Relaxed structures: Fd-3m TiW(110) [bcc (110)] on Fd-3m SrPd2(110)

3 cells of TiW(110) on 2 of SrPd2(110), with [1-1-2] along [001]; the film is strained by +0.9% and +0.9% in the plane and −0.9% along its normal. The learned potential PET-MAD placed the film on the substrate, for up to three pairs of terminations. DFT then relaxed up to 6 Å on each side of the interface, with the rest of the substrate held and the rest of the film rigid, and the same atoms of each slab alone.

The interface (40 Pd, 20 Sr, 36 Ti and 36 W atoms), relaxed in r2SCAN+rVV10:
132
Lattice="0 7.8335 0 -11.0782 0 0 0 0 38.4" pbc="T T F"
Sr -11.074 2.269 6.537
Sr -5.535 2.269 6.537
Sr -8.303 7.546 6.555
Sr -2.764 7.546 6.555
Pd -9.69 4.899 6.947
Pd -6.92 4.9 6.949
Pd -4.151 4.899 6.947
Pd -1.381 4.9 6.949
Pd -8.303 2.821 7.963
Pd -2.764 2.821 7.963
Pd -11.073 6.976 7.969
Pd -5.534 6.976 7.969
Pd -9.691 0.983 9.39
Pd -6.921 0.983 9.389
Pd -4.151 0.983 9.39
Pd -1.382 0.983 9.389
Sr -11.076 3.908 9.516
Sr -5.536 3.908 9.516
Sr -8.307 5.883 9.519
Sr -2.768 5.883 9.519
Pd -8.306 2.904 10.82
Pd -2.767 2.904 10.82
Pd -11.076 6.891 10.82
Pd -5.537 6.891 10.82
Sr -8.309 0 12.196
Sr -2.77 0 12.196
Sr -5.539 1.958 12.196
Sr 0 1.958 12.196
Pd -9.694 4.896 12.196
Pd -6.924 4.896 12.196
Pd -4.154 4.896 12.196
Pd -1.385 4.896 12.196
Pd -8.309 2.938 13.581
Pd -2.77 2.938 13.581
Pd -5.539 6.854 13.581
Pd 0 6.854 13.581
Sr -11.074 3.937 14.923
Sr -5.543 3.944 14.915
Sr -8.305 5.852 14.935
Sr -2.773 5.856 14.92
Pd -9.692 0.969 15.003
Pd -6.926 0.978 14.995
Pd -4.158 0.985 14.999
Pd -1.385 0.979 14.987
Pd -8.354 3.059 16.318
Pd -2.812 3.079 16.279
Pd -11.052 6.703 16.297
Pd -5.494 6.737 16.313
Sr -5.674 2.24 17.675
Sr -0.13 2.162 17.655
Sr -8.198 7.595 17.695
Sr -2.649 7.629 17.65
Pd -9.692 4.898 18.352
Pd -4.16 4.928 18.378
Pd -6.93 4.905 18.533
Pd -1.383 4.909 18.636
Pd -3.008 2.479 18.827
Pd -8.549 2.478 18.907
Pd -10.885 7.299 18.863
Pd -5.308 7.363 18.887
Ti -10.607 3.655 20.626
Ti -6.998 0.98 20.74
Ti -4.176 1.059 20.736
Ti -3.334 6.184 20.691
W -9.76 0.976 20.837
Ti -7.791 3.732 20.803
W -5.05 3.66 20.845
Ti -0.547 6.206 20.844
W -8.821 6.257 20.823
W -1.375 1.061 20.861
W -2.314 3.647 20.921
W -6.131 6.157 20.92
W -8.802 2.327 22.963
W -6.036 2.316 22.954
Ti -3.264 2.311 22.995
Ti -0.478 2.335 22.956
W -9.733 4.926 22.95
Ti -4.217 4.921 22.965
W -1.427 4.935 23.017
Ti -10.653 7.542 23.001
Ti -7.903 7.533 22.969
W -5.127 7.541 22.971
W -2.349 7.542 22.951
Ti -6.976 4.924 23.063
W -9.736 1.017 25.205
Ti -6.97 1.023 25.172
Ti -4.197 1.001 25.168
W -1.424 1.006 25.193
Ti -10.65 3.623 25.186
Ti -7.894 3.609 25.18
W -5.116 3.611 25.204
W -2.347 3.624 25.219
W -8.815 6.233 25.203
W -6.046 6.245 25.22
Ti -3.278 6.24 25.18
Ti -0.503 6.218 25.183
W -8.814 2.314 27.405
W -6.044 2.314 27.405
Ti -3.275 2.314 27.405
Ti -0.505 2.314 27.405
W -9.737 4.925 27.405
Ti -6.968 4.925 27.405
Ti -4.198 4.925 27.405
W -1.428 4.925 27.405
Ti -10.66 7.537 27.405
Ti -7.891 7.537 27.405
W -5.121 7.537 27.405
W -2.352 7.537 27.405
Ti -6.967 1.007 29.609
Ti -4.199 1.006 29.61
Ti -10.66 3.619 29.609
Ti -7.892 3.618 29.61
Ti -3.274 6.23 29.609
Ti -0.506 6.229 29.61
W -9.739 1 29.651
W -1.424 1.012 29.651
W -5.117 3.623 29.651
W -2.354 3.611 29.651
W -8.809 6.234 29.651
W -6.046 6.223 29.651
W -8.802 2.314 31.695
W -6.047 2.299 31.69
W -9.74 4.91 31.69
W -1.417 4.925 31.695
W -5.109 7.537 31.695
W -2.354 7.521 31.69
Ti -3.284 2.292 31.867
Ti -0.487 2.332 31.863
Ti -6.977 4.903 31.867
Ti -4.179 4.943 31.863
Ti -10.67 7.514 31.867
Ti -7.872 7.554 31.863

The strained slab of Fd-3m TiW(110) [bcc (110)] alone (36 Ti and 36 W atoms), relaxed in r2SCAN+rVV10:
72
Lattice="0 7.8335 0 -11.0782 0 0 0 0 25.6" pbc="T T F"
Ti -7.003 0.965 7.232
Ti -4.165 1.045 7.233
Ti -10.695 3.576 7.232
Ti -7.857 3.656 7.233
Ti -3.31 6.188 7.232
Ti -0.472 6.267 7.233
W -9.76 0.966 7.446
W -1.408 1.043 7.446
W -2.374 3.578 7.446
W -5.101 3.654 7.446
W -6.067 6.189 7.446
W -8.794 6.265 7.446
W -8.809 2.321 9.463
W -6.052 2.3 9.463
Ti -3.277 2.306 9.496
Ti -0.506 2.315 9.496
W -9.745 4.912 9.463
Ti -6.97 4.918 9.496
Ti -4.199 4.926 9.496
W -1.423 4.932 9.463
Ti -10.662 7.529 9.496
Ti -7.891 7.537 9.496
W -5.116 7.543 9.463
W -2.36 7.523 9.463
W -9.736 1.015 11.711
Ti -6.963 1.018 11.686
Ti -4.206 0.993 11.686
W -1.433 0.996 11.711
Ti -10.655 3.629 11.686
Ti -7.899 3.604 11.686
W -5.126 3.607 11.711
W -2.35 3.626 11.711
W -8.818 6.218 11.711
W -6.043 6.237 11.711
Ti -3.27 6.24 11.686
Ti -0.513 6.215 11.686
W -8.816 2.311 13.907
W -6.046 2.311 13.907
Ti -3.276 2.311 13.907
Ti -0.507 2.311 13.907
W -9.739 4.922 13.907
Ti -6.969 4.922 13.907
Ti -4.2 4.922 13.907
W -1.43 4.922 13.907
Ti -10.662 7.533 13.907
Ti -7.892 7.533 13.907
W -5.123 7.533 13.907
W -2.353 7.533 13.907
Ti -6.969 1.004 16.11
Ti -4.201 1.003 16.112
Ti -10.661 3.615 16.11
Ti -7.894 3.614 16.112
Ti -3.276 6.226 16.11
Ti -0.508 6.225 16.112
W -9.741 0.997 16.153
W -1.425 1.009 16.153
W -5.118 3.62 16.153
W -2.355 3.608 16.153
W -8.811 6.231 16.153
W -6.048 6.219 16.153
W -8.804 2.311 18.196
W -6.049 2.296 18.192
W -9.742 4.907 18.192
W -1.419 4.922 18.196
W -5.111 7.533 18.196
W -2.356 7.518 18.192
Ti -3.286 2.288 18.369
Ti -0.488 2.329 18.365
Ti -6.979 4.9 18.369
Ti -4.181 4.94 18.365
Ti -10.672 7.511 18.369
Ti -7.874 7.551 18.365

The interface (40 Pd, 20 Sr, 36 Ti and 36 W atoms), relaxed in r2SCAN+rVV10:
132
Lattice="0 7.8335 0 -11.0782 0 0 0 0 40.32" pbc="T T F"
Pd -8.303 2.936 7.125
Pd -2.764 2.936 7.125
Sr -11.074 3.667 8.053
Sr -5.535 3.667 8.053
Sr -8.306 6.102 8.059
Sr -2.767 6.102 8.059
Pd -9.697 0.951 8.484
Pd -6.916 0.951 8.482
Pd -4.158 0.951 8.484
Pd -1.377 0.951 8.482
Pd -11.075 6.761 9.598
Pd -5.536 6.761 9.598
Pd -8.307 2.98 9.737
Pd -2.768 2.98 9.737
Pd -9.697 4.908 11.023
Pd -6.919 4.908 11.024
Pd -4.158 4.908 11.023
Pd -1.38 4.908 11.024
Sr -5.541 1.971 11.079
Sr -0.002 1.971 11.079
Sr -8.309 7.804 11.073
Sr -2.77 7.804 11.073
Pd -8.309 2.938 12.426
Pd -2.77 2.938 12.426
Pd -5.539 6.854 12.426
Pd 0 6.854 12.426
Pd -9.694 0.979 13.811
Pd -6.924 0.979 13.811
Pd -4.154 0.979 13.811
Pd -1.385 0.979 13.811
Sr -5.539 3.917 13.811
Sr 0 3.917 13.811
Sr -8.309 5.875 13.811
Sr -2.77 5.875 13.811
Pd -2.764 2.963 15.143
Pd -8.306 2.963 15.153
Pd -5.54 6.872 15.217
Pd -0.002 6.866 15.226
Sr -8.312 0.019 16.51
Sr -2.768 0.008 16.518
Sr -5.538 1.921 16.547
Sr -11.072 1.909 16.554
Pd -9.685 4.907 16.596
Pd -6.91 4.915 16.598
Pd -4.144 4.912 16.587
Pd -1.368 4.889 16.601
Pd -8.272 2.816 17.827
Pd -2.772 2.784 17.802
Pd -5.528 6.997 18.012
Pd -0.003 6.954 18.041
Sr -11.004 3.818 19.243
Sr -5.447 3.866 19.224
Sr -2.752 6.021 19.213
Sr -8.293 6.108 19.234
Pd -9.712 0.924 19.835
Pd -1.388 0.827 19.885
Pd -6.932 0.862 19.882
Pd -4.196 0.871 19.982
Pd -2.633 3.243 20.325
Pd -8.134 3.312 20.357
Ti -10.909 7.334 21.841
Ti -2.63 7.419 22.04
Ti -6.328 2.083 22.094
W -5.409 7.309 22.07
Ti -3.554 2.132 22.231
W -0.721 2.147 22.194
Ti -9.936 4.666 22.226
Ti -7.156 4.841 22.207
W -8.124 7.425 22.239
W -9.177 2.053 22.285
W -4.376 4.838 22.268
W -1.642 4.788 22.279
Ti -10.036 0.776 24.342
Ti -7.241 0.821 24.335
W -4.474 0.817 24.32
W -1.695 0.837 24.298
W -5.368 3.442 24.325
W -9.059 6.056 24.338
Ti -6.279 6.084 24.338
Ti -3.525 6.085 24.331
W -0.742 6.092 24.324
Ti -10.931 3.43 24.366
W -8.146 3.436 24.362
Ti -2.591 3.464 24.369
Ti -6.308 2.146 26.533
Ti -3.535 2.128 26.543
Ti -7.205 4.745 26.547
Ti -9.991 4.753 26.546
Ti -10.928 7.349 26.522
Ti -2.609 7.374 26.525
W -9.08 2.136 26.577
W -0.764 2.127 26.567
W -4.447 4.746 26.56
W -1.685 4.755 26.577
W -8.15 7.353 26.562
W -5.372 7.37 26.552
Ti -9.996 0.83 28.764
Ti -7.226 0.83 28.764
W -4.457 0.83 28.764
W -1.687 0.83 28.764
Ti -10.919 3.442 28.764
W -8.15 3.442 28.764
W -5.38 3.442 28.764
Ti -2.611 3.442 28.764
W -9.073 6.053 28.764
Ti -6.303 6.053 28.764
Ti -3.534 6.053 28.764
W -0.764 6.053 28.764
W -9.075 2.128 31.01
Ti -6.303 2.135 30.968
Ti -3.535 2.134 30.969
W -0.76 2.139 31.01
Ti -9.995 4.746 30.968
Ti -7.228 4.745 30.969
W -1.689 4.739 31.01
W -4.452 4.751 31.01
W -5.382 7.35 31.01
Ti -10.921 7.356 30.969
W -8.145 7.362 31.01
Ti -2.61 7.357 30.968
W -1.69 0.815 33.049
W -5.383 3.426 33.049
W -9.076 6.038 33.049
W -4.445 0.83 33.053
W -8.138 3.442 33.053
W -0.752 6.053 33.053
Ti -10.006 0.808 33.226
Ti -7.208 0.848 33.222
Ti -2.62 3.419 33.226
Ti -10.901 3.459 33.222
Ti -6.313 6.03 33.226
Ti -3.515 6.071 33.222

The interface (40 Pd, 20 Sr, 36 Ti and 36 W atoms), relaxed in r2SCAN+rVV10:
132
Lattice="0 7.8335 0 -11.0782 0 0 0 0 40.32" pbc="T T F"
Pd -8.305 2.893 7.283
Pd -2.766 2.893 7.283
Pd -11.077 6.907 7.282
Pd -5.538 6.907 7.282
Sr -11.074 3.73 8.12
Sr -5.535 3.73 8.12
Sr -8.306 6.065 8.126
Sr -2.767 6.065 8.126
Pd -9.69 0.981 8.667
Pd -6.923 0.982 8.666
Pd -4.151 0.981 8.667
Pd -1.383 0.982 8.666
Pd -8.307 2.991 9.91
Pd -2.768 2.991 9.91
Pd -11.075 6.803 9.908
Pd -5.536 6.803 9.908
Sr -5.541 2.003 11.233
Sr -0.002 2.003 11.233
Pd -9.694 4.897 11.233
Pd -6.923 4.898 11.233
Pd -4.155 4.897 11.233
Pd -1.384 4.898 11.233
Sr -8.309 7.792 11.234
Sr -2.77 7.792 11.234
Pd -8.309 2.938 12.618
Pd -2.77 2.938 12.618
Pd -5.539 6.854 12.618
Pd 0 6.854 12.618
Pd -9.694 0.979 14.003
Pd -6.924 0.979 14.003
Pd -4.154 0.979 14.003
Pd -1.385 0.979 14.003
Sr -5.539 3.917 14.003
Sr 0 3.917 14.003
Sr -8.309 5.875 14.003
Sr -2.77 5.875 14.003
Pd -8.303 2.928 15.406
Pd -2.772 2.923 15.395
Pd -11.077 6.864 15.399
Pd -5.54 6.873 15.405
Sr -8.307 0.046 16.71
Sr -2.773 0.048 16.698
Sr -11.068 1.899 16.679
Sr -5.539 1.921 16.716
Pd -1.382 4.888 16.737
Pd -9.694 4.895 16.76
Pd -6.926 4.912 16.757
Pd -4.154 4.899 16.754
Pd -2.746 2.829 18.16
Pd -8.303 2.854 18.196
Pd -0.027 6.945 18.171
Pd -5.519 6.963 18.203
Sr -0.01 3.768 19.286
Sr -5.529 3.881 19.296
Sr -2.751 5.94 19.281
Sr -8.328 5.959 19.315
Pd -9.687 0.968 19.832
Pd -6.924 0.983 19.878
Pd -4.147 1.009 19.85
Pd -1.381 0.973 19.873
Ti -5.261 7.3 21.644
Ti -8.64 2.444 21.72
Ti -5.831 2.212 21.934
W -3.09 2.426 21.936
W -10.686 7.455 21.951
Ti -2.396 7.643 21.98
W -0.375 2.228 22.12
W -7.987 7.531 22.071
W -4.155 4.84 22.153
W -6.897 4.932 22.192
Ti -1.365 4.894 22.158
Ti -9.676 4.992 22.162
Ti -9.657 1.015 24.097
W -6.905 0.996 24.125
W -4.149 0.986 24.098
Ti -1.375 1.009 24.174
W -10.593 3.601 24.214
W -7.82 3.587 24.192
Ti -5.042 3.563 24.201
Ti -2.298 3.579 24.212
W -3.24 6.235 24.179
W -0.465 6.24 24.211
Ti -8.77 6.251 24.229
Ti -5.996 6.258 24.188
Ti -8.764 2.304 26.373
Ti -5.976 2.276 26.371
W -3.219 2.302 26.403
W -0.452 2.305 26.413
Ti -9.681 4.913 26.402
W -6.896 4.917 26.427
W -4.143 4.92 26.412
Ti -1.384 4.921 26.408
W -10.604 7.532 26.407
W -7.834 7.541 26.399
Ti -5.06 7.534 26.371
Ti -2.297 7.534 26.368
Ti -9.677 1.002 28.609
W -6.908 1.002 28.609
W -4.138 1.002 28.609
Ti -1.369 1.002 28.609
W -10.601 3.613 28.609
W -7.831 3.613 28.609
Ti -5.061 3.613 28.609
Ti -2.292 3.613 28.609
Ti -8.754 6.224 28.609
Ti -5.984 6.224 28.609
W -3.215 6.224 28.609
W -0.445 6.224 28.609
Ti -8.754 2.306 30.812
Ti -5.986 2.305 30.814
Ti -9.679 4.916 30.814
Ti -1.368 4.917 30.812
Ti -5.061 7.528 30.812
Ti -2.293 7.527 30.814
W -3.21 2.311 30.855
W -0.448 2.299 30.855
W -6.903 4.922 30.855
W -4.14 4.91 30.855
W -10.596 7.533 30.855
W -7.833 7.521 30.855
W -6.896 1.002 32.898
W -4.141 0.986 32.894
W -10.589 3.613 32.898
W -7.834 3.598 32.894
W -3.203 6.224 32.898
W -0.448 6.209 32.894
Ti -9.659 1.019 33.067
Ti -1.378 0.979 33.071
Ti -5.071 3.59 33.071
Ti -2.273 3.631 33.067
Ti -8.764 6.201 33.071
Ti -5.966 6.242 33.067
